Relaxed structures: amorphous SiO2/HfO2 with an oxide layer of 50% Li and 50% Y

Each slab has the added oxide between SiO2 below and HfO2 above. Learned potentials melted, quenched and relaxed it. DFT then relaxed only its middle, for up to 12 steps.

A slab (Hf24Li4O104Si24Y4), relaxed in r2SCAN:
160
Lattice="10.5 0 0 0 10.5 0 0 0 28" pbc="T T F"
O 4.016 4.548 5.181
O 1.372 5.433 5.301
O 9.2 5.596 5.253
O 5.059 8.904 5.262
O 6.581 5.103 5.387
O 3.246 7.139 5.361
O 7.426 7.683 5.426
O 5.934 2.507 5.545
O 7.062 10.428 5.499
O 8.515 2.015 5.648
O 2.529 9.743 5.639
O 0.161 3.307 5.821
Si 2.9 5.617 5.768
Si 7.759 6.128 5.835
Si 5.436 4.038 5.853
Si 3.629 8.592 5.933
Si 6.535 8.962 5.928
O 0.315 0.647 5.951
Si 0.003 4.905 5.974
Si 7.073 1.446 6.079
Si 9.963 1.967 6.351
Si 1.467 10.311 6.724
O 2.956 5.472 7.394
O 7.894 6.068 7.447
O 0.84 8.974 7.443
O 5.168 4.098 7.468
O 10.377 5.223 7.573
O 3.792 8.636 7.569
O 6.391 8.9 7.567
O 7.075 1.338 7.697
O 2.117 0.875 7.798
O 5.305 6.587 7.927
O 9.82 1.981 7.971
Si 4.356 5.309 8.192
O 4.625 1.343 8.277
Si 5.158 8.145 8.31
Si 9.157 5.873 8.426
Si 3.137 1.383 8.944
O 9.578 7.362 8.894
Si 0.016 8.711 8.859
Si 6.1 1.484 8.977
O 9.575 10.059 9.07
Si 9.846 1.137 9.38
O 8.657 4.667 9.4
O 2.908 2.889 9.546
O 3.948 5.253 9.745
O 6.473 2.908 9.751
O 1.135 8.522 9.947
O 5.08 8.481 9.87
O 6.113 0.414 10.232
O 8.722 1.97 10.187
Si 8.002 3.422 10.196
O 3.017 0.417 10.269
O 0.619 1.189 10.385
Si 3.276 4.052 10.635
Y 2.887 8.515 11.023
Si 5.84 9.472 11.031
Si 1.813 0.786 11.416
O 1.978 4.608 11.444
O 4.468 3.668 11.658
O 7.973 3.964 11.706
Li 5.884 2.159 11.756
O 7.075 8.842 11.772
O 10.127 5.752 12.006
O 4.619 9.441 12.104
O 2.267 1.99 12.349
O 1.752 9.966 12.344
Si 1.232 5.758 12.385
O 2.187 7.043 12.39
Si 9.201 4.451 12.687
O 10.236 3.244 12.903
Si 4.822 4.167 13.227
O 5.922 2.979 13.514
O 5.343 5.651 13.489
Hf 1.565 3.216 13.767
Y 6.188 8.782 13.822
O 6.163 0.39 13.888
O 1.151 5.274 13.946
O 3.445 4.024 14.049
O 8.553 5.093 13.988
Li 3.562 6.214 14.227
Y 2.336 9.355 14.544
Li 6.885 5.613 14.615
Si 6.074 1.778 14.652
Y 9.748 6.817 14.668
O 7.711 7.746 15.028
O 4.213 8.191 14.962
O 0.976 8.019 15.136
O 1.281 2.216 15.391
O 7.422 2.087 15.49
O 4.744 1.952 15.575
O 9.198 6.314 16.659
O 2.791 9.675 16.739
O 6.2 4.253 16.889
O 6.257 9.507 16.877
O 2.628 4.275 16.956
Hf 4.478 8.401 16.979
O 9.515 9.066 17.003
O 9.668 3.626 17.138
Hf 7.867 7.889 17.112
Li 0.766 8.052 17.145
Hf 4.401 3.087 17.156
O 5.963 6.962 17.248
Hf 1.093 2.834 17.27
Hf 7.757 2.832 17.257
O 0.624 1.065 18.043
O 2.975 1.911 17.99
O 3.493 7.063 18.023
O 5.84 1.969 18.088
O 8.211 1.133 18.209
O 0.774 6.498 18.336
Hf 9.637 5.364 18.422
Hf 2.479 0.042 18.502
Hf 6.34 0.123 18.546
Hf 9.673 10.247 18.527
Hf 2.481 5.515 18.573
Hf 6.258 5.45 18.551
O 7.979 6.588 18.775
O 4.425 9.654 18.874
O 0.905 4.02 19.037
O 7.816 4.071 18.997
O 4.435 4.377 18.962
O 7.842 9.243 19.046
O 0.952 9.281 19.066
O 2.643 0.039 20.678
O 6.146 0.038 20.676
O 9.643 0.038 20.681
O 2.645 5.287 20.667
O 6.147 5.288 20.666
O 9.645 5.287 20.665
O 2.645 2.758 20.865
O 6.142 2.759 20.866
O 9.643 2.759 20.867
O 2.645 8.013 20.87
O 6.143 8.011 20.87
O 9.645 8.012 20.871
Hf 0.894 3.873 21.148
Hf 4.394 3.872 21.15
Hf 7.893 3.874 21.148
Hf 0.894 9.126 21.163
Hf 4.395 9.124 21.16
Hf 7.894 9.126 21.161
Hf 2.644 1.289 22.26
Hf 6.144 1.287 22.259
Hf 9.643 1.291 22.262
Hf 2.644 6.534 22.253
Hf 6.143 6.534 22.253
Hf 9.643 6.533 22.253
O 0.894 5.238 22.622
O 4.395 5.238 22.623
O 7.896 5.239 22.623
O 0.895 10.493 22.637
O 4.398 10.491 22.634
O 7.892 10.492 22.637
O 0.894 2.435 22.677
O 4.392 2.433 22.681
O 7.892 2.434 22.678
O 0.894 7.679 22.681
O 4.393 7.678 22.682
O 7.892 7.679 22.681

A slab (Hf24Li4O104Si24Y4), relaxed in r2SCAN:
160
Lattice="10.5 0 0 0 10.5 0 0 0 28" pbc="T T F"
O 4.233 2.712 5.128
O 6.726 3.791 5.058
O 1.91 1.123 5.517
O 9.252 4.657 5.554
Si 5.255 3.833 5.743
O 4.84 5.424 5.721
O 0.233 6.815 5.871
O 0.331 9.541 5.893
Si 3.357 1.663 6.044
Si 7.985 3.82 6.086
O 4.16 0.255 6.272
O 8.543 8.26 6.346
O 8.288 2.269 6.404
Si 10.364 5.351 6.509
Si 10.164 8.204 6.506
Si 1.011 0.326 6.619
O 1.026 4.237 6.652
O 6.202 9.382 6.745
O 4.175 7.852 6.878
Si 4.406 6.244 7.087
Si 4.647 9.438 7.125
O 10.489 1.35 7.324
O 2.946 2.609 7.325
O 5.408 3.419 7.339
Si 7.622 9.087 7.399
O 7.623 4.59 7.476
O 3.037 5.492 7.478
Si 8.918 1.454 7.642
Si 2.288 4.052 7.653
O 8.337 10.475 7.736
O 1.908 10.267 7.843
O 9.9 5.67 8.041
O 10.433 8.205 8.12
Si 6.268 4.406 8.329
O 5.475 5.844 8.296
O 4.267 9.809 8.666
O 7.386 8.302 8.784
O 8.599 2.178 9.04
Si 10.288 6.881 9.047
O 1.852 3.941 9.198
Si 2.736 10.06 9.21
O 6.476 3.767 9.75
O 1.071 6.345 9.898
Li 5.948 7.124 10.101
O 2.315 8.76 10.098
O 2.592 0.829 10.2
Si 7.563 2.617 10.153
O 9.168 7.227 10.181
Si 8.263 8.6 10.248
Si 1.587 4.899 10.48
O 9.093 9.907 10.577
O 6.687 1.389 10.698
O 8.48 3.295 11.212
O 2.962 5.031 11.304
O 0.472 4.218 11.413
O 5.488 5.971 11.439
O 7.041 8.42 11.37
Si 2.428 8.625 11.734
Si 2.974 0.9 11.803
O 4.333 1.742 11.925
Si 5.898 1.447 12.111
Si 9.622 3.817 12.217
Si 4.045 5.896 12.172
O 3.44 9.858 12.181
O 3.296 7.372 12.254
Y 10.08 0.175 12.492
O 1.043 8.91 12.498
O 1.748 1.351 12.699
O 8.878 5.088 12.822
O 6.285 0.059 12.871
Si 7.092 9.101 12.912
O 9.897 2.513 13.14
O 6.414 2.653 13.055
Y 6.695 5.053 13.197
O 8.625 9.19 13.341
Li 9.409 6.665 13.511
O 4.482 5.355 13.624
Li 4.339 8.912 13.72
O 6.197 8.289 13.998
O 0.612 6.583 14.232
O 0.086 0.185 14.682
Y 0.968 2.384 14.666
O 7.994 6.422 14.833
O 2.098 4.303 14.897
Y 1.016 8.626 14.858
Hf 6.431 1.984 15.065
O 3.111 8.63 15.136
O 6.953 3.959 15.172
O 4.594 1.232 15.339
Li 3.744 5.133 15.292
Si 0.949 5.385 15.266
O 8.017 0.948 15.376
O 10.152 4.395 15.42
Hf 6.979 7.702 15.904
Hf 8.361 4.795 16.24
O 5.163 6.898 16.458
Hf 9.486 0.279 16.555
O 1.266 6.138 16.674
O 0.267 1.89 16.762
Hf 3.982 8.52 16.859
O 0.391 9.308 16.904
O 5.654 9.63 16.932
O 6.115 2.352 17.048
O 8.143 8.947 16.983
Hf 4.419 1.198 17.32
O 7.375 6.162 17.334
O 3.058 10.242 17.638
O 3.013 2.504 17.703
O 8.587 3.592 17.787
O 3.702 5.393 18.202
O 8.296 0.702 18.302
Hf 5.593 5.942 18.407
O 2.896 7.848 18.367
Hf 1.244 2.445 18.452
Hf 1.865 6.02 18.59
Hf 1.446 9.318 18.614
Hf 6.953 9.63 18.556
Hf 7.261 2.515 18.666
O 0.775 4.278 19.031
O 0.641 0.651 19.136
O 5.728 0.738 19.056
O 6.012 4.128 19.131
O 5.838 7.854 19.065
O 0.531 7.608 19.158
O 1.821 2.465 20.749
O 7.071 2.467 20.748
O 1.817 9.456 20.746
O 7.067 9.461 20.745
O 1.818 5.955 20.75
O 7.07 5.958 20.75
O 4.543 2.458 20.949
O 9.792 2.459 20.943
O 4.541 5.955 20.95
O 9.791 5.958 20.946
O 4.538 9.454 20.943
O 9.79 9.459 20.937
Hf 0.404 0.709 21.229
Hf 5.652 0.706 21.23
Hf 0.407 4.208 21.233
Hf 5.658 4.207 21.236
Hf 0.404 7.708 21.229
Hf 5.653 7.705 21.232
Hf 3.069 2.455 22.336
Hf 8.319 2.457 22.333
Hf 3.067 5.953 22.338
Hf 8.319 5.958 22.335
Hf 3.066 9.452 22.333
Hf 8.318 9.458 22.329
O 1.77 0.709 22.703
O 7.022 0.711 22.702
O 1.774 4.208 22.711
O 7.025 4.211 22.712
O 1.77 7.705 22.705
O 7.022 7.712 22.703
O 4.211 0.7 22.756
O 9.463 0.706 22.754
O 4.217 4.203 22.762
O 9.466 4.206 22.756
O 4.212 7.705 22.76
O 9.463 7.711 22.755

A slab (Hf24Li4O104Si24Y4), relaxed in r2SCAN:
160
Lattice="10.5 0 0 0 10.5 0 0 0 29" pbc="T T F"
O 2.177 1.953 5.282
O 4.917 3.121 5.544
O 10.025 1.533 5.7
O 7.594 2.522 5.796
O 1.139 9.95 5.801
O 7.888 10.375 5.929
Si 1.027 1.058 6.06
Si 3.613 2.255 6.054
O 4.228 0.771 6.228
Si 8.544 1.323 6.344
O 7.317 7.693 6.326
Si 6.32 3.353 6.381
O 6.665 4.953 6.388
O 0.892 7.412 6.54
O 9.104 5.886 6.661
O 3.289 8.769 6.679
Si 1.653 8.799 6.849
O 0.946 4.78 6.882
Si 7.343 9.203 6.929
Si 7.544 6.204 6.968
Si 0.102 6.146 7.19
Si 4.272 9.977 7.198
O 5.803 9.532 7.32
O 3.107 3.1 7.355
O 1.308 1.248 7.665
O 6.145 2.661 7.859
Si 2.081 4.221 7.89
O 8.712 1.345 7.989
O 3.034 5.487 8.245
O 8.376 9.32 8.209
O 1.35 9.315 8.39
O 7.179 6.339 8.547
O 3.615 0.023 8.583
Si 2.012 0.276 8.777
O 10.498 6.438 8.77
Si 8.544 0.18 9.113
O 1.46 3.667 9.24
O 4.769 6.947 9.326
Si 5.67 2.927 9.413
O 4.872 4.311 9.542
Si 3.894 5.62 9.601
Si 6.306 6.858 9.749
O 7.204 0.336 10.006
O 9.428 3.803 9.954
O 6.737 8.34 10.026
O 9.836 0.189 10.051
O 1.676 0.663 10.307
O 4.799 1.876 10.302
O 7.013 3.135 10.251
Si 0.46 3.93 10.433
Si 0.236 6.889 10.374
Si 6.649 9.622 10.924
Si 8.375 3.201 11.029
O 6.521 5.925 11.044
O 9.296 7.399 10.967
O 1.396 7.794 11.017
O 0.582 5.396 11.13
O 3.333 5.688 11.082
Si 0.049 1.167 11.199
O 0.749 2.71 11.444
O 5.13 9.939 11.354
O 8.97 1.829 11.638
Si 4.896 1.057 11.736
Li 4.589 4.467 11.913
Y 2.227 9.662 12.018
O 7.681 9.293 12.144
O 8.184 4.224 12.306
Si 8.733 8.016 12.386
O 0.478 0.401 12.543
O 3.515 0.955 12.535
Si 7.141 5.52 12.474
O 6.215 1.475 12.556
Li 2.075 2.194 12.791
Li 8.273 0.495 12.94
O 3.167 3.795 12.92
Y 2.105 5.732 12.983
O 7.888 6.804 13.092
O 9.824 8.631 13.319
O 5.994 4.845 13.35
Y 6.867 2.908 14.048
O 2.028 9.598 14.124
O 0.509 5.816 14.32
Si 3.416 3.482 14.501
O 8.934 0.953 14.627
Li 3.235 0.488 14.73
Hf 0.133 9.909 14.67
O 2.243 2.371 14.8
O 4.829 2.729 14.883
O 3.308 4.993 15.122
O 7.855 3.541 15.832
O 0.105 8.338 15.842
Hf 0.213 6.462 16.121
Hf 8.927 1.896 16.438
O 0.24 0.533 16.47
O 3.519 0.747 16.661
O 6.846 1.115 16.68
O 10.473 3.183 16.675
Hf 1.624 2.142 16.79
Hf 5.064 2.09 16.957
Y 7.129 5.246 17.108
O 8.962 6.471 17.147
Hf 3.726 5.234 17.236
O 1.926 6.411 17.195
O 5.305 6.581 17.232
O 3.091 3.344 17.299
O 5.438 3.984 17.4
O 8.79 9.333 17.911
O 1.812 9.222 18.022
O 5.33 9.349 18.006
O 8.867 1.367 18.47
Hf 0.061 10.215 18.485
Hf 3.516 10.205 18.511
Hf 7.091 10.323 18.456
O 1.704 1.282 18.65
O 5.223 1.319 18.769
Hf 1.765 7.324 19.088
Hf 8.878 7.329 19.06
Hf 5.374 7.471 19.075
O 3.54 5.723 19.202
O 7.164 5.801 19.21
O 0.098 5.887 19.297
O 3.576 8.317 19.486
O 0.044 8.409 19.498
O 7.122 8.401 19.462
O 0.083 3.112 20.186
O 3.582 3.103 20.233
O 7.09 3.126 20.159
O 3.482 0.528 20.392
O 10.489 0.54 20.386
O 7.141 0.566 20.368
Hf 1.828 2.15 20.616
Hf 8.848 2.14 20.579
Hf 5.341 2.187 20.655
O 1.817 6.577 21.004
O 5.319 6.576 20.998
O 8.831 6.572 21.003
Hf 0.089 5.039 21.202
Hf 3.589 5.042 21.201
Hf 7.093 5.04 21.201
O 8.837 4.05 21.708
O 1.838 4.053 21.699
O 5.339 4.056 21.698
O 1.822 9.147 21.68
O 5.327 9.148 21.669
O 8.822 9.143 21.683
Hf 0.068 10.245 22.228
Hf 3.569 10.248 22.218
Hf 7.07 10.247 22.229
O 1.827 1.083 22.383
O 5.326 1.083 22.385
O 8.829 1.079 22.401
Hf 1.825 7.479 22.809
Hf 5.325 7.484 22.804
Hf 8.828 7.476 22.811
O 0.079 6.225 22.948
O 3.578 6.229 22.942
O 7.079 6.231 22.939
O 0.074 8.665 23.529
O 3.58 8.67 23.521
O 7.068 8.668 23.529

A slab (Hf24Li4O104Si24Y4), relaxed in r2SCAN:
160
Lattice="10.5 0 0 0 10.5 0 0 0 28" pbc="T T F"
O 7.251 0.693 5.114
O 0.292 7.362 5.145
O 4.544 0.043 5.198
O 9.718 9.804 5.23
O 3.735 7.748 5.339
O 1.915 9.595 5.269
O 5.562 2.706 5.588
O 0.119 4.393 5.562
Si 0.486 8.895 5.714
Si 3.477 9.357 5.72
Si 8.717 0.44 5.846
Si 5.759 1.071 5.751
O 9.642 1.796 5.844
O 4.323 5.068 5.844
Si 0.344 5.976 6.041
Si 3.5 6.407 6.301
Si 5.507 4.121 6.46
O 1.92 6.02 6.519
Si 10.071 3.192 6.557
O 6.832 5.11 6.591
O 9.479 6.137 6.971
O 5.866 0.78 7.347
O 8.721 3.647 7.321
O 0.529 8.757 7.348
O 3.595 9.379 7.348
O 8.28 10.356 7.317
Si 8.234 5.179 7.458
O 4.152 6.838 7.728
O 6.113 8.684 7.734
O 0.654 3.058 7.773
O 5.189 3.599 7.968
Si 6.819 10.139 8
Si 4.563 8.34 8.152
O 0.574 0.648 8.344
Si 0.458 9.596 8.72
Si 0.372 2.147 9.06
O 8.059 5.178 9.07
Si 5.516 3.046 9.42
O 9.562 9.092 9.387
O 7.097 2.818 9.457
Li 9.387 6.46 9.597
O 7.122 10.099 9.601
O 9.412 2.369 9.688
O 1.231 5.984 9.725
O 4.73 1.666 9.84
O 4.547 8.437 9.787
O 1.581 9.16 9.778
Si 8.378 3.684 10.046
O 1.372 3.014 10.105
Si 8.269 9.196 10.338
O 7.852 7.551 10.355
Si 0.928 4.607 10.485
O 5.094 4.077 10.613
O 9.784 4.618 10.627
Y 1.754 7.615 11.161
Si 4.853 1.354 11.433
Si 4.85 8.707 11.373
O 7.717 4.024 11.582
O 4.906 10.27 11.673
Si 7.204 6.955 11.753
O 8.593 9.658 11.811
O 6.086 5.818 11.917
Li 2.009 2.925 11.958
Si 6.073 3.997 11.967
O 1.37 4.752 12.034
O 5.978 2.263 12.123
O 3.721 7.81 12.138
O 6.22 8.222 12.142
O 3.455 1.722 12.223
O 8.466 6.698 12.748
O 9.538 2.499 12.989
Y 9.718 4.639 12.962
O 0.657 8.274 12.954
O 5.424 4.257 13.515
O 1.455 1.934 13.569
Y 9.071 8.701 13.605
Si 2.921 1.211 13.679
Y 4.658 6.449 13.768
O 2.834 10.142 13.898
Si 10.372 1.608 13.988
O 10.294 10.494 14.191
O 0.56 5.236 14.58
Hf 1.426 8.976 14.693
O 3.607 1.967 14.919
O 2.527 7.22 14.864
O 3.192 4.764 15.035
O 6.22 7.152 14.979
Li 1.85 3.092 15.298
Hf 5.005 3.371 15.306
Si 1.911 5.741 15.279
O 6.618 2.281 15.433
O 10.317 2.301 15.462
O 10.337 7.955 15.511
O 5.526 4.935 16.599
O 1.34 10.278 16.629
O 8.537 5.409 16.834
Hf 6.732 6.621 16.779
O 1.4 5.725 16.886
O 5.155 10.454 16.863
O 8.604 0.537 17.049
Hf 6.594 1.304 17.13
Hf 10.017 6.829 17.115
Li 3.407 1.266 17.158
Hf 0.114 1.441 17.191
O 8.256 7.987 17.247
O 4.756 2.57 17.335
O 1.852 2.654 17.3
O 5.723 7.672 18.002
O 3.119 8.236 18.067
O 7.037 2.864 18.409
O 10.104 3 18.372
Hf 1.468 4.264 18.391
Hf 4.816 9.31 18.424
Hf 8.674 9.555 18.435
Hf 5.196 4.141 18.452
Hf 8.516 4.21 18.502
O 10.458 8.235 18.451
Hf 1.669 9.393 18.467
O 10.366 0.239 18.943
O 3.332 4.905 18.871
O 6.818 5.406 18.94
O 10.266 5.493 18.91
O 6.821 10.413 18.919
O 3.218 0.214 18.963
O 1.557 4.205 20.586
O 5.056 4.203 20.584
O 8.553 4.206 20.587
O 1.558 9.456 20.583
O 5.055 9.452 20.585
O 8.553 9.455 20.582
O 1.557 1.482 20.779
O 5.055 1.479 20.78
O 8.555 1.481 20.778
O 1.555 6.731 20.777
O 5.055 6.728 20.779
O 8.555 6.73 20.778
Hf 3.305 0.365 21.07
Hf 6.805 0.365 21.07
Hf 10.305 0.368 21.066
Hf 3.304 5.614 21.068
Hf 6.804 5.614 21.07
Hf 10.304 5.616 21.07
Hf 5.056 2.949 22.168
Hf 1.557 2.951 22.17
Hf 8.556 2.95 22.17
Hf 1.556 8.201 22.166
Hf 5.056 8.198 22.168
Hf 8.556 8.201 22.166
O 3.306 4.242 22.541
O 6.803 4.241 22.542
O 10.305 4.244 22.543
O 3.305 9.491 22.542
O 6.806 9.492 22.541
O 10.304 9.494 22.536
O 3.305 1.801 22.597
O 6.806 1.8 22.596
O 10.305 1.802 22.594
O 3.304 7.05 22.593
O 6.805 7.05 22.595
O 10.305 7.053 22.594

A slab (Hf24Li4O104Si24Y4), relaxed in r2SCAN:
160
Lattice="10.5 0 0 0 10.5 0 0 0 28" pbc="T T F"
O 6.674 5.241 5.068
O 9.338 4.465 5.209
O 5.724 2.921 5.312
O 8.583 6.984 5.298
O 5.652 0.36 5.442
O 3.814 4.537 5.523
O 0.122 8.522 5.54
O 7.84 9.416 5.536
O 0.932 2.723 5.585
Si 8.158 5.497 5.698
O 5.369 8.294 5.688
O 1.144 0.239 5.783
Si 5.435 4.437 5.767
O 3.397 1.702 5.876
O 3.029 6.829 5.904
Si 9.041 8.372 5.954
Si 5.002 1.686 6.058
Si 6.322 9.556 6.102
Si 0.051 3.935 6.163
Si 1.845 1.586 6.285
O 1.177 5.092 6.385
O 2.973 9.179 6.429
Si 1.333 9.261 6.387
Si 2.759 5.348 6.486
Si 4.019 7.942 6.52
O 5.596 4.886 7.329
O 8.157 5.403 7.325
O 5.412 1.902 7.604
O 9.838 3.473 7.557
O 8.956 8.503 7.576
O 6.14 9.698 7.72
O 1.737 1.59 7.905
O 0.969 8.95 7.943
O 4.577 7.365 7.957
O 3.217 5.222 8.069
Si 8.679 4.283 8.376
Si 4.744 5.787 8.382
O 9.903 0.354 8.638
Si 9.995 9.21 8.588
O 7.448 3.324 8.834
Si 6.11 2.428 8.985
Si 0.786 1.143 9.203
Si 6.067 9.956 9.301
O 6.28 1.02 9.747
O 9.276 4.923 9.726
O 5.601 5.788 9.716
O 4.614 9.46 9.825
O 9.746 8.426 9.966
O 1.491 10.381 10.058
O 0.557 2.344 10.191
O 5.333 3.268 10.181
O 7.186 9.298 10.247
Li 1.028 4.093 10.436
O 3.502 7.122 10.724
Si 5.743 4.701 10.898
Si 4.245 8.518 11.101
Si 8.875 4.99 11.32
O 7.251 4.787 11.475
Si 9.68 8.037 11.522
Si 1.591 9.838 11.568
O 1.979 5.176 11.772
O 9.465 6.451 11.775
O 5.632 8.176 11.885
Si 6.942 9.194 11.887
O 3.141 9.413 11.925
Li 5.586 1.426 11.986
O 4.616 5.03 11.995
Si 3.303 6.049 11.961
O 0.661 8.532 12.03
Li 0.164 2.155 12.105
O 9.695 3.956 12.194
O 8.43 8.686 12.338
O 1.216 0.472 12.608
O 6.489 10.471 12.736
O 3.322 6.954 13.3
O 4.411 1.894 13.441
Y 0.792 4.725 13.592
O 1.161 2.73 13.707
Hf 2.541 1.35 13.94
Li 2.187 8.583 14.002
O 5.455 8.337 14.743
O 5.495 5.197 14.88
Y 5.489 10.442 14.9
O 2.993 10.127 14.957
Hf 4.94 3.301 15.059
Hf 4.363 6.785 15.074
O 10.416 5.956 15.216
O 6.488 2.176 15.323
O 2.487 5.48 15.282
O 3.051 2.488 15.512
O 1.755 7.926 15.789
Si 1.313 6.349 15.994
Y 8.474 5.676 16.645
O 9.608 3.702 16.836
O 6.751 10.35 16.789
Y 8.037 2.059 16.978
O 4.06 7.588 16.993
Hf 2.807 9.293 17.024
O 4.258 0.342 17.06
O 4.622 3.484 17.053
O 9.438 7.606 17.112
O 9.302 0.138 17.18
O 6.874 7.189 17.337
O 1.679 0.64 17.438
Hf 3.05 2.153 17.482
O 7.19 4.256 17.635
O 1.121 5.991 17.59
Hf 7.998 8.981 17.593
O 1.839 3.37 18.349
O 1.375 8.903 18.442
Hf 0.126 0.21 18.616
Hf 5.554 0.258 18.645
Hf 0.019 3.873 18.578
Hf 5.317 7.427 18.605
O 6.734 1.889 18.695
Hf 5.673 3.733 18.705
Hf 0.123 7.358 18.695
O 9.708 2.054 19.085
O 4.709 5.566 19.117
O 9.499 5.608 19.13
O 4.104 9.116 19.072
O 6.676 9.08 19.078
O 4.223 1.997 19.179
O 9.398 9.061 19.213
O 0.172 0.316 20.811
O 5.42 0.308 20.806
O 0.166 3.825 20.808
O 5.414 3.811 20.801
O 0.174 7.33 20.818
O 5.422 7.306 20.809
O 2.891 0.314 21.003
O 8.141 0.315 21.007
O 2.885 3.814 20.994
O 8.138 3.82 21.001
O 2.892 7.317 21.006
O 8.144 7.319 21.013
Hf 4.002 2.065 21.283
Hf 9.251 2.069 21.288
Hf 4.005 5.563 21.284
Hf 9.256 5.569 21.297
Hf 4.007 9.065 21.29
Hf 9.26 9.069 21.302
Hf 1.418 0.318 22.396
Hf 6.667 0.312 22.394
Hf 1.417 3.818 22.391
Hf 6.663 3.813 22.389
Hf 1.423 7.319 22.401
Hf 6.668 7.312 22.398
O 0.117 2.076 22.762
O 2.561 2.068 22.813
O 5.366 2.064 22.76
O 7.808 2.065 22.813
O 0.125 5.573 22.771
O 2.567 5.563 22.812
O 5.37 5.557 22.763
O 7.813 5.562 22.822
O 0.123 9.077 22.782
O 2.567 9.069 22.818
O 5.371 9.061 22.767
O 7.813 9.066 22.824

A slab (Hf24Li4O104Si24Y4), relaxed in r2SCAN:
160
Lattice="10.5 0 0 0 10.5 0 0 0 28" pbc="T T F"
O 9.456 5.36 5.309
O 6.75 5.894 5.33
O 4.896 7.964 5.305
O 4.37 0.25 5.605
O 0.571 7.324 5.605
O 1.628 4.806 5.691
O 2.514 9.02 5.706
O 4.18 5.397 5.763
Si 5.356 6.507 5.924
O 3.513 2.834 6.05
Si 0.357 5.767 6.044
Si 4.083 9.208 6.029
O 6.089 2.103 6.072
Si 8.049 5.33 6.136
O 0.042 10.028 6.059
Si 1.043 8.726 6.266
Si 4.574 1.642 6.423
Si 3.06 4.377 6.364
O 7.927 3.803 6.644
O 8.487 1.21 6.841
Si 7.349 2.369 7.052
Si 9.803 0.37 7.263
O 8.207 6.273 7.456
O 5.62 6.753 7.506
O 4.476 9.098 7.61
O 0.142 5.611 7.665
O 1.114 8.47 7.858
O 4.504 1.344 8.028
O 0.369 1.413 7.968
O 2.906 4.525 7.987
Si 4.758 7.742 8.444
O 9.441 9.755 8.392
O 6.78 2.412 8.588
Si 9.351 6.058 8.57
O 3.315 7.041 8.61
Si 0.017 8.71 9.016
Si 5.544 1.592 9.267
Si 2.968 5.565 9.293
O 9.646 7.4 9.419
O 9.262 4.783 9.508
Si 0.509 1.641 9.617
O 6.063 0.101 9.742
O 1.971 0.994 9.845
O 5.613 8.029 9.782
O 1.513 5.486 10.105
O 0.581 3.133 10.213
O 3.64 9.53 10.218
O 0.947 9.093 10.27
O 4.201 5.387 10.428
Si 0.112 4.648 10.455
Si 5.226 9.45 10.472
O 9.915 0.877 10.597
O 5.171 2.333 10.617
Si 2.191 10.089 10.578
O 6.89 5.547 11.344
Si 5.209 5.561 11.735
O 9.818 5.235 11.77
O 5.583 9.375 12.046
Si 9.248 1.187 12.088
O 8.701 2.674 12.063
Y 6.562 2.778 12.2
Si 8.302 5.719 12.227
O 2.191 10.336 12.152
Li 7.564 8.956 12.4
O 4.932 6.929 12.548
O 8.1 0.208 12.696
O 8.606 7.299 12.68
O 5.057 4.352 12.812
O 0.317 8.761 13.115
O 0.033 0.976 13.179
Si 5.104 8.361 13.296
Si 1.083 10.168 13.277
O 7.921 4.857 13.553
Si 9.829 7.665 13.801
O 3.737 8.819 13.963
O 0.647 3.78 14.053
O 6.188 2.072 14.208
O 6.407 8.558 14.248
O 0.022 6.296 14.252
O 1.761 0.073 14.656
Hf 9.432 4.488 14.795
Y 6.945 0.172 14.863
Hf 0.831 2.093 15.039
Y 4.781 3.509 14.991
Li 1.464 5.252 15.067
O 9.215 8.339 15.136
O 2.895 2.581 15.199
O 9.324 2.613 15.58
Li 7.503 7.584 15.654
Hf 3.213 9.394 15.831
O 4.829 0.112 16.167
O 8.853 5.682 16.308
O 4.198 7.726 16.363
O 4.438 5.042 16.527
O 8.003 0.249 16.735
O 1.081 3.662 16.666
O 1.346 8.915 16.675
O 1.19 6.227 16.781
Li 3.047 6.325 16.821
O 1.311 1.125 16.859
Hf 10.227 7.656 16.909
Hf 2.691 2.59 17.284
O 4.756 2.566 17.352
O 8.118 7.787 17.532
Y 8.471 2.358 17.753
O 6.918 4.053 17.928
O 3.374 9.489 18.098
Hf 4.908 0.543 18.183
Hf 8.156 5.666 18.222
Hf 4.937 4.52 18.336
Hf 0.922 4.932 18.3
Hf 4.644 7.859 18.258
Hf 1.158 10.297 18.307
O 9.602 4.086 18.421
O 10.059 9.083 18.396
O 6.078 9.287 18.427
Hf 8.083 9.697 18.404
O 2.837 4.044 18.619
O 6.167 6.387 18.742
O 9.947 1.087 18.822
O 2.975 1.258 18.828
O 6.692 1.257 18.84
O 10.054 6.512 18.778
O 3.213 6.592 18.811
O 1.228 5.231 20.436
O 4.735 5.232 20.438
O 8.229 5.229 20.44
O 1.228 10.481 20.436
O 4.738 10.481 20.437
O 8.229 10.479 20.44
O 1.227 2.505 20.629
O 4.73 2.506 20.631
O 8.227 2.504 20.637
O 1.23 7.756 20.628
O 4.732 7.756 20.632
O 8.23 7.755 20.634
Hf 2.98 1.392 20.92
Hf 6.479 1.389 20.925
Hf 9.977 1.389 20.923
Hf 2.98 6.642 20.92
Hf 6.481 6.639 20.924
Hf 9.979 6.641 20.922
Hf 1.229 3.976 22.018
Hf 4.73 3.975 22.02
Hf 8.228 3.975 22.023
Hf 1.231 9.226 22.019
Hf 4.733 9.226 22.021
Hf 8.232 9.225 22.023
O 2.981 0.018 22.389
O 6.48 0.016 22.399
O 9.98 0.018 22.395
O 2.978 2.828 22.444
O 9.98 2.827 22.448
O 2.978 5.268 22.39
O 6.479 5.266 22.397
O 9.978 5.268 22.394
O 2.98 8.078 22.445
O 6.481 8.075 22.45
O 9.983 8.077 22.446
O 6.476 2.825 22.451
